Relaxed structures from a DFT study of Ir on Al's site in InAl7N8 (Cm)

They can include metastable forms and reference structures, such as a clean host or a free molecule. Learned potentials proposed many of the starting structures, and made any amorphous part.

A periodic cell (Al27In4IrN32, charge +4, atomic moments summing to 1.6 μB), relaxed in r2SCAN:
64
Lattice="-5.0701 6.3149 5.4776 5.0701 6.3149 -5.4776 -5.1002 6.3149 -5.4806" pbc="T T T"
Al -0.032 11.037 -8.193
Al -2.587 9.474 -7.42
N -0.725 9.461 -7.426
Al -2.525 12.622 -7.303
N -0.594 12.626 -7.291
Al -2.626 15.798 -7.299
N -2.974 6.313 -5.465
N -3.166 9.484 -5.453
In 0.051 9.525 -5.517
N 2.137 9.46 -5.461
In -5.088 12.64 -5.472
N -2.981 12.633 -5.482
N -3.171 15.796 -5.455
N 1.913 6.323 -5.447
Al -0.033 12.644 -5.443
Al -5.115 15.776 -5.424
N -0.773 7.769 -4.458
Ir -2.671 7.916 -4.521
Al 2.543 7.885 -4.513
N -5.706 7.985 -4.473
N -5.758 10.95 -4.47
N -0.651 11.149 -4.461
Al -2.504 11.155 -4.465
Al -2.548 14.213 -4.525
N -5.758 14.316 -4.464
N -5.758 17.24 -4.45
N -3.19 4.709 -2.703
Al -0.009 4.761 -2.719
N 1.895 4.756 -2.709
Al -5.219 7.899 -2.695
N -3.184 7.908 -2.701
N 1.894 7.88 -2.72
Al -5.102 11.025 -2.732
N -3.187 11.043 -2.712
Al 0.004 11.074 -2.718
Al -5.091 14.224 -2.736
N -3.188 14.228 -2.723
Al 0.007 7.897 -2.624
N -0.72 6.325 -1.965
N -5.803 9.476 -1.96
N -0.72 12.631 -1.977
Al -7.552 12.637 -1.938
Al -2.508 3.133 -1.837
N -0.582 3.166 -1.824
Al -2.575 6.214 -1.757
N -0.576 9.489 -1.806
Al -2.458 9.584 -1.761
N -5.666 12.63 -1.822
Al -2.618 12.655 -1.835
Al -0.178 3.173 0.013
N -3.158 6.313 0.034
In -5.083 9.455 -0.007
N -2.974 9.478 0.017
Al -5.067 12.556 -0.03
In -0.1 12.579 -0.031
Al -2.529 7.891 0.941
Al -2.538 4.742 0.971
N -5.745 7.785 1.013
Al -7.601 10.956 1.012
Al -2.546 11.052 0.967
N -5.746 11.176 1.01
Al -5.091 7.882 2.748
N -3.166 4.761 2.778
N -3.176 7.878 2.761

A periodic cell (Al27In4IrN32, charge -2), relaxed in r2SCAN:
64
Lattice="-5.0701 6.3149 5.4776 5.0701 6.3149 -5.4776 -5.1002 6.3149 -5.4806" pbc="T T T"
Al -0.019 11.056 -8.207
N -0.683 9.493 -7.491
Al -2.59 9.419 -7.271
Al -2.534 12.61 -7.283
N -0.63 12.609 -7.274
Al -2.65 15.796 -7.272
N -3.421 9.89 -5.604
In -0.105 9.404 -5.469
In -5.083 12.59 -5.451
N 1.918 6.298 -5.443
In -4.962 6.388 -5.435
N 2.055 9.46 -5.446
Al -0.036 12.615 -5.436
N -2.98 12.681 -5.445
Al -5.131 15.798 -5.429
N -3.183 15.773 -5.419
Ir -2.542 8.189 -5.078
Al 2.485 7.875 -4.495
Al -2.555 11.107 -4.479
Al -2.545 14.224 -4.506
N -5.747 14.308 -4.467
N -5.719 17.3 -4.479
N -0.574 7.641 -4.431
N -5.816 8.004 -4.417
N -5.846 10.956 -4.416
N -0.668 11.16 -4.439
N -3.179 4.718 -2.691
Al 0.01 4.723 -2.697
N 1.919 4.752 -2.726
Al -0.053 7.838 -2.687
Al -5.102 7.914 -2.679
N 1.871 7.87 -2.675
Al -5.121 11.024 -2.711
N -3.197 11.048 -2.683
Al -0.021 11.068 -2.69
Al -5.086 14.224 -2.723
N -3.176 14.219 -2.698
N -3.298 7.912 -2.399
N -0.723 6.271 -1.915
N -5.843 9.485 -1.932
N -0.704 12.633 -1.909
N -0.635 3.139 -1.806
Al -2.541 3.157 -1.796
Al -2.622 6.326 -1.795
Al -2.512 9.449 -1.82
N -0.584 9.462 -1.805
N -5.637 12.624 -1.834
Al -2.596 12.629 -1.79
Al -7.556 12.681 -1.818
In -5.01 9.42 -0.019
N -2.913 9.502 0.046
N -7.946 12.447 -0.03
Al -5.107 12.548 0.031
Al -0.138 3.185 0.069
N -3.169 6.283 0.068
Al -2.527 7.887 0.938
Al -2.604 4.725 0.994
N -5.744 7.769 1.019
Al -7.564 10.997 1.003
N -5.693 11.073 1.036
Al -2.5 11.071 0.972
N -3.198 7.873 2.702
N -3.196 4.756 2.797
Al -5.097 7.873 2.764

A periodic cell (Al27In4IrN32, charge -2, atomic moments summing to 1.6 μB), relaxed in r2SCAN:
64
Lattice="-5.0701 6.3149 5.4776 5.0701 6.3149 -5.4776 -5.1002 6.3149 -5.4806" pbc="T T T"
Al -0.027 11.039 -8.194
N -0.723 9.478 -7.458
Al -2.621 9.49 -7.349
Al 2.522 9.46 -7.275
Al -2.519 12.62 -7.281
N -0.611 12.609 -7.273
Al -2.626 15.785 -7.271
N -3.41 9.919 -5.688
N 2.046 9.466 -5.456
In -4.992 6.379 -5.437
In -0.131 9.407 -5.433
In -5.06 12.585 -5.439
Al -0.027 12.622 -5.433
N -2.96 12.679 -5.442
Al -5.122 15.79 -5.426
N -3.174 15.762 -5.421
Ir -2.641 8.313 -4.763
Al 2.454 7.876 -4.501
Al -2.53 11.08 -4.491
Al -2.536 14.22 -4.502
N -5.746 14.304 -4.458
N -5.729 17.279 -4.467
N -0.485 7.662 -4.392
N -5.846 8 -4.429
N -5.827 10.944 -4.423
N -0.646 11.184 -4.435
N 1.905 4.78 -2.765
N -3.189 4.702 -2.692
Al -0.009 4.731 -2.706
Al -0.009 7.84 -2.666
Al -5.103 7.905 -2.709
N 1.905 7.87 -2.657
Al -5.119 11.029 -2.71
N -3.203 11.053 -2.691
Al -0.013 11.063 -2.689
Al -5.101 14.219 -2.711
N -3.19 14.214 -2.7
N -3.247 7.864 -2.513
N -0.71 6.273 -1.902
Al -2.499 9.439 -1.873
N -5.811 9.474 -1.934
N -0.708 12.628 -1.919
N -0.642 3.135 -1.821
Al -2.602 6.294 -1.8
N -0.573 9.46 -1.797
Al -7.579 12.632 -1.808
N -5.661 12.626 -1.817
Al -2.599 12.625 -1.8
Al -0.121 3.168 0.049
In -5.02 9.441 -0.007
N -2.92 9.473 0.013
N -8.002 12.459 -0.034
Al -5.116 12.569 0.049
N -3.155 12.604 0.018
N -3.159 6.296 0.058
Al -2.522 7.882 0.949
Al -2.503 11.065 0.934
Al -2.592 4.717 0.978
N -5.729 7.778 1.023
Al -7.596 11.011 0.985
N -5.721 11.09 1.032
N -3.183 7.876 2.749
N -3.185 4.737 2.785
Al -5.099 7.87 2.77

A periodic cell (Al27In4IrN32, charge -4), relaxed in r2SCAN:
64
Lattice="-5.0701 6.3149 5.4776 5.0701 6.3149 -5.4776 -5.1002 6.3149 -5.4806" pbc="T T T"
Al -0.015 11.043 -8.218
N -0.717 9.484 -7.529
Al -2.64 9.402 -7.287
Al -2.503 12.6 -7.259
N -0.606 12.59 -7.273
Al -2.604 15.828 -7.252
N -3.383 10.062 -5.676
In -0.343 9.361 -5.452
N 1.962 9.509 -5.5
In -5.046 12.534 -5.469
In -5.031 6.463 -5.44
Al -5.128 9.415 -5.429
N -2.953 12.723 -5.428
Al -5.098 15.803 -5.445
N -3.162 15.768 -5.406
Ir -2.802 8.057 -5.198
Al 2.185 7.876 -4.495
Al -2.534 11.126 -4.511
Al -2.527 14.241 -4.51
N -5.715 14.291 -4.512
N -5.692 17.293 -4.497
N 0.132 7.671 -4.41
N -5.997 8.018 -4.4
N -5.829 10.912 -4.445
N -0.656 11.191 -4.447
N 1.922 4.778 -2.785
N -3.176 4.711 -2.702
Al 0.018 4.732 -2.715
Al -5.157 7.919 -2.721
Al -5.116 11.034 -2.741
N -3.191 11.044 -2.727
Al 0.014 11.077 -2.713
Al -5.087 14.228 -2.748
N -3.174 14.22 -2.711
Al 0.063 7.849 -2.638
N -3.326 7.909 -2.456
N 1.961 7.883 -2.519
N -0.687 12.635 -1.957
N -0.719 6.291 -1.939
Al -2.505 9.439 -1.891
N -5.804 9.514 -1.92
N -5.635 12.636 -1.853
N -0.634 3.136 -1.841
Al -2.547 3.159 -1.774
Al -2.625 6.334 -1.841
N -0.567 9.47 -1.824
Al -2.564 12.61 -1.838
Al -7.578 12.755 -1.795
N -8.02 12.323 -0.074
N -3.088 12.506 -0.065
Al -5.073 6.301 0.028
N -3.14 6.28 0.024
In -4.972 9.445 -0.015
N -2.876 9.485 -0.015
Al -5.052 12.55 0.007
Al -2.597 4.687 0.95
Al -2.494 7.875 0.871
Al -2.461 11.055 0.927
N -5.726 7.785 0.991
Al -7.582 10.987 1
N -5.705 11.103 1.022
N -3.198 7.886 2.58
Al -5.075 7.879 2.741
N -3.171 4.761 2.766

A periodic cell (Al27In4IrN32, charge -3, atomic moments summing to 0.8 μB), relaxed in r2SCAN:
64
Lattice="-5.0701 6.3149 5.4776 5.0701 6.3149 -5.4776 -5.1002 6.3149 -5.4806" pbc="T T T"
Al -0.009 11.039 -8.194
N -0.727 9.479 -7.486
Al -2.62 9.507 -7.366
Al -2.499 12.623 -7.254
N -0.597 12.599 -7.266
Al -2.591 15.807 -7.243
N -3.354 10.058 -5.76
N 1.979 9.529 -5.488
In -5.047 12.566 -5.455
In -5.057 6.441 -5.417
Al -5.158 9.44 -5.403
In -0.301 9.374 -5.425
Al -0.013 12.624 -5.433
N -2.954 12.719 -5.417
Al -5.102 15.798 -5.435
N -3.159 15.799 -5.402
Ir -2.922 8.308 -4.804
Al 2.172 7.874 -4.494
Al -2.528 11.116 -4.5
N -5.722 14.302 -4.472
Al -2.528 14.253 -4.496
N -5.699 17.277 -4.472
N 0.121 7.681 -4.41
N -6.03 8.007 -4.414
N -5.815 10.934 -4.429
N -0.65 11.193 -4.431
N 1.914 4.803 -2.803
N -3.177 4.714 -2.693
Al 0 4.748 -2.716
Al -5.158 7.917 -2.745
Al -5.108 11.041 -2.72
N -3.194 11.06 -2.714
Al 0.009 11.068 -2.696
Al -5.083 14.225 -2.718
N -3.173 14.226 -2.696
Al 0.058 7.853 -2.633
N -3.279 7.857 -2.534
N 1.952 7.889 -2.514
N -0.717 6.297 -1.922
Al -2.509 9.434 -1.902
N -5.785 9.502 -1.92
N -0.676 12.635 -1.939
N -0.623 3.146 -1.823
Al -2.539 3.164 -1.771
Al -2.611 6.305 -1.806
N -0.576 9.467 -1.811
N -5.659 12.64 -1.816
Al -2.561 12.619 -1.831
Al -7.584 12.667 -1.784
N -3.092 12.504 -0.064
In -4.996 9.456 0
N -2.899 9.454 -0.006
N -8.026 12.489 -0.007
Al -5.032 12.551 0.021
N -3.147 6.306 0.056
Al -2.5 7.877 0.936
Al -2.466 11.052 0.907
Al -2.587 4.704 0.965
N -5.719 7.791 1.018
Al -7.6 11.044 0.994
N -5.724 11.119 1.02
N -3.171 7.891 2.721
N -3.166 4.752 2.795
Al -5.082 7.884 2.767

A periodic cell (Al27In4IrN32, charge -1, atomic moments summing to 0.8 μB), relaxed in r2SCAN:
64
Lattice="-5.0701 6.3149 5.4776 5.0701 6.3149 -5.4776 -5.1002 6.3149 -5.4806" pbc="T T T"
Al -0.025 11.04 -8.2
N -0.719 9.478 -7.451
Al -2.616 9.491 -7.353
Al -2.522 12.63 -7.3
N -0.61 12.619 -7.288
Al -2.632 15.785 -7.291
N -3.379 9.846 -5.621
N 1.916 6.302 -5.458
In -0.068 9.411 -5.452
N 2.077 9.465 -5.459
In -5.076 12.602 -5.458
N -2.971 12.682 -5.464
In -4.994 6.351 -5.45
Al -0.034 12.62 -5.443
Al -5.122 15.789 -5.437
N -3.173 15.775 -5.438
Ir -2.598 8.191 -4.864
Al 2.501 7.877 -4.512
Al -2.542 11.122 -4.493
N -0.659 11.16 -4.452
Al -2.539 14.225 -4.512
N -5.747 14.312 -4.464
N -5.731 17.275 -4.474
N -0.576 7.658 -4.431
N -5.799 8 -4.449
N -5.823 10.957 -4.432
N 1.91 4.775 -2.754
N -3.185 4.706 -2.698
Al -0.003 4.735 -2.713
Al -0.034 7.841 -2.686
Al -5.093 7.907 -2.717
N 1.884 7.873 -2.696
Al -5.114 11.027 -2.719
N -3.194 11.047 -2.701
Al -0.018 11.064 -2.702
Al -5.095 14.221 -2.72
N -3.184 14.22 -2.706
N -3.225 7.891 -2.568
N -5.815 9.47 -1.951
N -0.715 6.277 -1.922
N -0.705 12.626 -1.924
N -0.619 3.143 -1.821
Al -2.53 3.151 -1.811
Al -2.605 6.307 -1.819
Al -2.499 9.45 -1.849
N -0.577 9.461 -1.812
Al -7.563 12.634 -1.832
N -5.651 12.624 -1.827
Al -2.598 12.631 -1.807
Al -0.138 3.189 0.043
N -3.165 6.303 0.042
In -5.03 9.428 -0.018
N -2.929 9.477 0.012
N -7.966 12.48 -0.02
Al -5.106 12.554 0.029
Al -2.525 7.885 0.943
Al -2.509 11.063 0.938
Al -2.586 4.734 0.971
N -5.734 7.769 1.021
Al -7.576 10.999 0.993
N -5.705 11.086 1.023
N -3.177 7.878 2.747
N -3.187 4.748 2.781
Al -5.093 7.869 2.764

A periodic cell (Al27In4IrN32, charge -1, atomic moments summing to 2.4 μB), relaxed in r2SCAN:
64
Lattice="-5.0701 6.3149 5.4776 5.0701 6.3149 -5.4776 -5.1002 6.3149 -5.4806" pbc="T T T"
Al -0.036 11.036 -8.2
N -0.743 9.472 -7.447
Al -2.638 9.5 -7.348
Al -2.525 12.624 -7.291
N -0.619 12.609 -7.283
Al -2.63 15.791 -7.287
N -3.324 9.734 -5.612
In -5.037 6.343 -5.472
In -0.048 9.45 -5.475
N 2.091 9.471 -5.478
In -5.086 12.615 -5.47
N -2.984 12.663 -5.461
Al -0.039 12.621 -5.439
Al -5.121 15.791 -5.434
N -3.176 15.77 -5.437
Al 2.501 7.883 -4.523
N -5.783 8.011 -4.461
Ir -2.525 8.106 -4.54
N -5.799 10.951 -4.452
Al -2.556 11.073 -4.522
N -0.674 11.162 -4.46
Al -2.546 14.215 -4.519
N -5.756 14.315 -4.465
N -5.739 17.269 -4.468
N -0.416 7.699 -4.45
N 1.891 4.782 -2.751
N -3.193 4.717 -2.709
Al -0.021 4.754 -2.732
Al -5.135 7.907 -2.705
Al 0.013 7.86 -2.689
N 1.925 7.874 -2.684
Al -5.111 11.026 -2.729
N -3.195 11.037 -2.712
Al -0.021 11.064 -2.715
Al -5.106 14.221 -2.723
N -3.193 14.221 -2.714
N -3.277 7.9 -2.483
N -0.714 12.629 -1.952
N -0.725 6.304 -1.94
N -5.822 9.482 -1.949
Al -2.527 3.154 -1.828
N -0.62 3.154 -1.84
Al -2.614 6.3 -1.796
Al -2.496 9.467 -1.824
N -0.572 9.465 -1.807
Al -7.581 12.618 -1.85
N -5.66 12.623 -1.835
Al -2.598 12.626 -1.828
N -8.036 12.487 -0.073
Al -0.095 3.183 0.019
In -5.042 9.446 -0.016
N -2.941 9.482 0.029
Al -5.076 12.569 0.009
N -3.128 12.608 0.004
N -3.166 6.299 0.057
Al -2.512 11.064 0.943
Al -2.566 4.722 0.963
N -5.738 7.777 1.011
Al -2.533 7.89 0.952
Al -7.603 11.027 0.96
N -5.727 11.12 1.004
N -3.188 4.736 2.759
Al -5.096 7.874 2.755
N -3.179 7.88 2.76

A periodic cell (Al27In4IrN32, charge +1, atomic moments summing to 0.8 μB), relaxed in r2SCAN:
64
Lattice="-5.0701 6.3149 5.4776 5.0701 6.3149 -5.4776 -5.1002 6.3149 -5.4806" pbc="T T T"
Al -0.036 11.04 -8.197
N -0.734 9.47 -7.431
Al -2.615 9.482 -7.342
Al -2.525 12.63 -7.295
N -0.604 12.63 -7.288
Al -2.639 15.795 -7.303
In 0.003 9.467 -5.485
N 2.113 9.463 -5.471
N -3.235 9.59 -5.468
In -5.093 12.634 -5.48
N -2.985 12.644 -5.469
N -3.177 15.774 -5.451
N 1.913 6.319 -5.448
Al -0.041 12.629 -5.437
Al -5.123 15.785 -5.432
N -0.65 7.722 -4.483
Ir -2.643 7.9 -4.524
Al 2.549 7.884 -4.524
N -5.714 7.991 -4.47
N -5.778 10.953 -4.466
Al -2.537 11.106 -4.489
N -0.667 11.148 -4.466
Al -2.548 14.21 -4.52
N -5.758 14.32 -4.464
N -5.753 17.26 -4.46
N -3.188 4.731 -2.716
Al -0.016 4.755 -2.723
N 1.895 4.766 -2.705
Al -5.157 7.921 -2.692
Al -0.017 7.876 -2.691
N 1.894 7.876 -2.72
Al -5.102 11.029 -2.735
N -3.187 11.051 -2.702
Al -0.016 11.073 -2.724
Al -5.095 14.227 -2.729
N -3.186 14.237 -2.714
N -3.239 7.976 -2.565
N -0.728 6.316 -1.958
N -5.828 9.488 -1.957
N -0.721 12.632 -1.961
Al -7.553 12.612 -1.908
Al -2.509 3.159 -1.832
N -0.591 3.162 -1.82
Al -2.604 6.298 -1.791
Al -2.481 9.537 -1.779
N -0.575 9.478 -1.813
N -5.65 12.624 -1.844
Al -2.611 12.648 -1.822
N -8.005 12.503 -0.089
Al -0.098 3.183 0.027
N -3.165 6.319 0.039
In -5.063 9.445 -0.015
N -2.958 9.49 0.035
In -10.147 12.6 -0.025
Al -5.097 12.565 -0.008
Al -2.548 4.736 0.952
N -5.742 7.776 1.017
Al -2.532 7.902 0.955
Al -7.585 10.986 0.968
N -5.721 11.13 1.011
Al -2.534 11.064 0.968
N -3.183 4.746 2.747
Al -5.092 7.879 2.756
N -3.172 7.878 2.771

A periodic cell (Al27In4IrN32, charge +3, atomic moments summing to 0.8 μB), relaxed in r2SCAN:
64
Lattice="-5.0701 6.3149 5.4776 5.0701 6.3149 -5.4776 -5.1002 6.3149 -5.4806" pbc="T T T"
Al -0.031 11.048 -8.188
Al -2.591 9.492 -7.398
N -0.726 9.476 -7.424
Al -2.521 12.636 -7.293
N -0.598 12.635 -7.285
Al -2.626 15.803 -7.294
In 0.041 9.516 -5.505
N 2.133 9.474 -5.454
In -5.082 12.646 -5.464
N -2.977 12.643 -5.469
N 1.917 6.335 -5.441
N -3.184 9.531 -5.448
Al -5.114 15.787 -5.422
N -3.167 15.801 -5.444
N -0.735 7.781 -4.454
Ir -2.67 7.926 -4.545
Al 2.548 7.899 -4.506
N -5.705 7.999 -4.468
N -5.759 10.959 -4.459
Al -2.499 11.154 -4.464
N -0.643 11.161 -4.456
Al -2.543 14.22 -4.516
N -5.757 14.328 -4.457
N -5.753 17.255 -4.449
N -3.187 4.724 -2.696
Al -0.01 4.77 -2.71
N 1.898 4.77 -2.705
Al -5.187 7.91 -2.69
N -3.207 7.937 -2.677
N 1.891 7.887 -2.714
Al -5.1 11.033 -2.724
N -3.181 11.051 -2.702
Al 0.002 11.079 -2.714
Al -5.09 14.237 -2.729
N -3.185 14.239 -2.712
Al -0.009 7.888 -2.643
N -5.808 9.484 -1.953
N -0.715 12.641 -1.969
N -0.716 6.324 -1.945
Al -7.556 12.641 -1.919
Al -2.504 3.15 -1.825
N -0.583 3.172 -1.82
Al -2.573 6.254 -1.767
N -0.569 9.492 -1.802
Al -2.457 9.564 -1.768
N -5.665 12.639 -1.816
Al -2.611 12.661 -1.826
Al -0.149 3.188 0.02
Al -5.101 6.335 0.041
N -3.156 6.33 0.036
In -5.079 9.47 -0.003
N -2.97 9.489 0.02
N -8.033 12.601 0.015
Al -5.071 12.586 -0.013
In -0.078 12.596 -0.023
Al -2.527 7.906 0.95
Al -2.536 4.754 0.97
N -5.74 7.795 1.018
Al -7.591 10.972 1.017
Al -2.542 11.062 0.968
N -5.735 11.184 1.017
N -3.165 4.768 2.779
Al -5.088 7.892 2.752
N -3.17 7.889 2.774

A periodic cell (Al27In4IrN32), relaxed in r2SCAN:
64
Lattice="-5.0701 6.3149 5.4776 5.0701 6.3149 -5.4776 -5.1002 6.3149 -5.4806" pbc="T T T"
Al -0.005 10.937 -8.219
N -0.739 9.415 -7.446
Al -2.616 9.459 -7.318
Al -2.56 12.548 -7.261
Al -2.645 15.818 -7.316
N -0.636 12.306 -7.1
N -2.98 6.326 -5.474
Al -0.035 6.318 -5.455
N -3.145 9.496 -5.462
In -0.027 9.505 -5.491
N 2.081 9.5 -5.477
Al -5.082 9.567 -5.476
N -3.166 15.792 -5.46
N 1.921 6.334 -5.445
In -5.093 6.382 -5.416
N -2.998 12.635 -5.449
Al 0 12.598 -5.35
Al -5.12 15.803 -5.445
N -0.66 7.794 -4.474
Al -2.547 7.904 -4.54
Al 2.522 7.931 -4.541
N -5.779 8.155 -4.541
N -5.738 11.016 -4.509
Al -2.54 11.064 -4.507
Al -2.544 14.213 -4.522
N -5.756 14.345 -4.47
N -5.759 17.269 -4.473
N -0.676 11.148 -4.398
Al -0.03 4.743 -2.76
Al -5.077 11.1 -2.781
N -3.172 4.701 -2.73
N 1.881 4.731 -2.724
N -3.147 7.9 -2.715
Al -0.008 7.872 -2.736
N 1.96 7.853 -2.697
N -3.176 11.051 -2.707
Al -0.023 11.079 -2.679
Al -5.095 14.207 -2.732
N -3.181 14.228 -2.714
Ir -5.268 7.683 -2.58
N -0.722 6.312 -1.997
N -5.85 9.614 -2.047
N -0.707 12.651 -1.918
Al -2.496 3.158 -1.823
N -0.58 3.174 -1.827
Al -2.621 6.3 -1.829
Al -2.508 9.486 -1.822
N -0.574 9.461 -1.809
Al -7.594 12.637 -1.83
N -5.67 12.64 -1.823
Al -2.593 12.644 -1.816
In -5.088 9.438 -0.094
N -3.139 6.319 0.037
In -0.003 6.374 -0.046
N -2.974 9.48 0.001
Al -7.604 11.057 0.938
Al -2.544 11.057 0.947
Al -2.517 4.746 0.957
N -5.737 7.787 1.022
Al -2.534 7.908 0.953
N -5.727 11.143 0.97
N -3.188 4.771 2.761
Al -5.088 7.89 2.767
N -3.178 7.876 2.76

A periodic cell (Al27In4IrN32, atomic moments summing to 1.6 μB), relaxed in r2SCAN:
64
Lattice="-5.0701 6.3149 5.4776 5.0701 6.3149 -5.4776 -5.1002 6.3149 -5.4806" pbc="T T T"
Al -0.013 10.951 -8.206
N -0.739 9.423 -7.443
Al -2.62 9.469 -7.316
Al -2.546 12.606 -7.29
Al -2.7 15.798 -7.314
N -0.649 12.373 -7.141
N -2.982 6.327 -5.475
Al -0.029 6.313 -5.455
N 1.919 6.321 -5.452
In -5.091 6.355 -5.457
Al -5.094 9.534 -5.468
N -3.158 9.483 -5.459
In -0.018 9.498 -5.491
N 2.087 9.497 -5.478
N -2.99 12.639 -5.456
Al -0.012 12.592 -5.366
Al -5.119 15.803 -5.434
N -3.172 15.794 -5.445
N -0.639 7.788 -4.494
Al -2.514 7.902 -4.542
Al 2.476 7.918 -4.518
N -5.819 8.093 -4.54
N -5.743 10.983 -4.493
Al -2.548 11.059 -4.517
Al -2.547 14.212 -4.523
N -5.758 14.336 -4.468
N -5.755 17.275 -4.463
N -0.68 11.144 -4.412
Al -5.086 11.076 -2.764
N -3.179 4.711 -2.723
Al -0.015 4.745 -2.745
N 1.891 4.743 -2.725
N -2.985 7.916 -2.723
Al -0.051 7.873 -2.731
N 1.866 7.869 -2.704
N -3.184 11.041 -2.707
Al -0.019 11.078 -2.691
Al -5.098 14.206 -2.731
N -3.184 14.228 -2.713
Ir -5.208 7.78 -2.626
N -0.703 6.293 -1.972
N -5.895 9.589 -1.991
N -0.715 12.648 -1.94
Al -2.498 3.159 -1.824
N -0.58 3.163 -1.826
Al -2.587 6.307 -1.828
Al -2.473 9.486 -1.823
N -0.555 9.484 -1.795
Al -7.594 12.637 -1.831
N -5.67 12.629 -1.823
Al -2.601 12.639 -1.82
In -5.081 9.464 -0.053
N -3.146 6.319 0.03
In 0.01 6.353 -0.027
N -2.97 9.481 0
Al -2.535 7.904 0.95
Al -7.612 11.06 0.945
Al -2.522 4.744 0.956
N -5.734 7.786 1.008
Al -2.54 11.057 0.952
N -5.735 11.153 0.988
N -3.188 4.776 2.757
Al -5.086 7.886 2.757
N -3.176 7.879 2.757

A periodic cell (Al27In4IrN32, charge +2), relaxed in r2SCAN:
64
Lattice="-5.0701 6.3149 5.4776 5.0701 6.3149 -5.4776 -5.1002 6.3149 -5.4806" pbc="T T T"
Al 0.003 10.968 -8.217
N -0.734 9.468 -7.42
Al -2.619 9.466 -7.305
Al -2.58 12.597 -7.275
Al -2.723 15.811 -7.27
N -0.604 12.562 -7.24
N -2.97 6.315 -5.464
Al -5.074 9.536 -5.479
In 0.003 9.478 -5.475
N 2.117 9.469 -5.457
In -5.094 12.647 -5.472
N -2.982 12.627 -5.455
Al -0.038 6.317 -5.433
N 1.914 6.31 -5.441
N -3.158 9.474 -5.443
Al -5.127 15.782 -5.419
N -3.175 15.79 -5.43
Al -2.524 7.894 -4.561
N -0.658 7.789 -4.45
Al 2.457 7.885 -4.533
N -5.773 8.011 -4.517
N -5.739 10.941 -4.453
Al -2.539 11.053 -4.514
N -0.668 11.154 -4.45
Al -2.551 14.207 -4.509
N -5.752 17.271 -4.456
N -5.75 14.322 -4.446
N -3.178 4.708 -2.701
N 1.891 4.747 -2.704
Al -0.022 4.757 -2.713
Ir -5.205 7.931 -2.692
N -3.167 7.895 -2.704
Al -0.013 7.871 -2.71
N 1.935 7.873 -2.695
N -3.175 11.03 -2.7
Al -5.06 11.113 -2.741
Al -0.02 11.07 -2.715
Al -5.093 14.228 -2.71
N -3.184 14.225 -2.702
N -0.722 12.637 -1.957
N -0.72 6.319 -1.949
N -5.843 9.555 -1.909
Al -2.494 3.144 -1.814
N -0.576 3.158 -1.808
Al -2.593 6.266 -1.786
Al -2.473 9.51 -1.791
N -0.562 9.469 -1.803
Al -7.583 12.636 -1.825
N -5.665 12.636 -1.802
Al -2.606 12.64 -1.815
N -3.143 6.309 0.049
N -2.949 9.472 0.02
In -10.129 12.586 -0.046
Al -5.066 6.305 0.12
In -5.039 9.489 0.074
Al -2.52 4.728 0.974
N -5.737 7.789 1.018
Al -2.52 7.892 0.976
Al -7.614 11.051 0.966
Al -2.53 11.057 0.971
N -5.742 11.171 1.022
N -3.175 4.76 2.776
Al -5.08 7.881 2.767
N -3.172 7.875 2.775

A periodic cell (Al27In4IrN32, charge +4), relaxed in r2SCAN:
64
Lattice="-5.0701 6.3149 5.4776 5.0701 6.3149 -5.4776 -5.1002 6.3149 -5.4806" pbc="T T T"
Al 0.004 10.94 -8.243
N -0.732 9.473 -7.411
Al -2.617 9.465 -7.308
Al -2.631 12.603 -7.287
N -0.556 12.621 -7.273
Al -2.76 15.797 -7.27
N -2.992 6.315 -5.466
In 0.01 9.476 -5.474
Al -5.056 9.556 -5.502
N -2.964 12.622 -5.465
In -5.083 12.653 -5.467
Al -0.034 6.315 -5.438
N 1.917 6.309 -5.442
N -3.155 9.471 -5.443
N 2.133 9.459 -5.448
Al -5.117 15.777 -5.425
N -3.169 15.789 -5.431
Al -2.512 7.886 -4.611
Al 2.415 7.87 -4.518
Al -2.53 11.045 -4.514
N -0.657 11.15 -4.451
Al -2.552 14.21 -4.505
N -5.762 17.27 -4.466
N -0.663 7.786 -4.447
N -5.771 8.054 -4.441
N -5.74 10.928 -4.437
N -5.746 14.316 -4.446
N -3.186 4.708 -2.703
Al -0.022 4.749 -2.722
N 1.895 4.75 -2.703
Ir -5.135 7.91 -2.686
N -3.216 7.914 -2.714
Al -0.027 7.877 -2.708
N 1.911 7.87 -2.692
N -3.167 11.032 -2.701
Al -5.041 11.142 -2.737
Al -0.019 11.074 -2.711
Al -5.095 14.228 -2.704
N -3.191 14.225 -2.706
N -5.836 9.506 -1.99
N -0.723 12.654 -1.955
N -0.723 6.316 -1.943
Al -2.495 3.129 -1.815
N -0.577 3.163 -1.806
Al -2.569 6.204 -1.751
N -0.562 9.472 -1.801
Al -2.452 9.555 -1.76
Al -7.589 12.64 -1.828
N -5.67 12.635 -1.796
Al -2.608 12.652 -1.816
N -2.963 9.471 0.022
In 0.029 12.574 -0.049
N -3.141 6.304 0.053
In -5.048 9.489 0.079
Al -5.056 6.314 0.156
Al -2.528 4.715 0.993
N -5.74 7.794 1.016
Al -2.519 7.896 0.983
Al -7.621 11.052 0.958
Al -2.54 11.058 0.97
N -5.749 11.17 1.009
N -3.172 4.755 2.784
Al -5.074 7.894 2.767
N -3.17 7.878 2.773
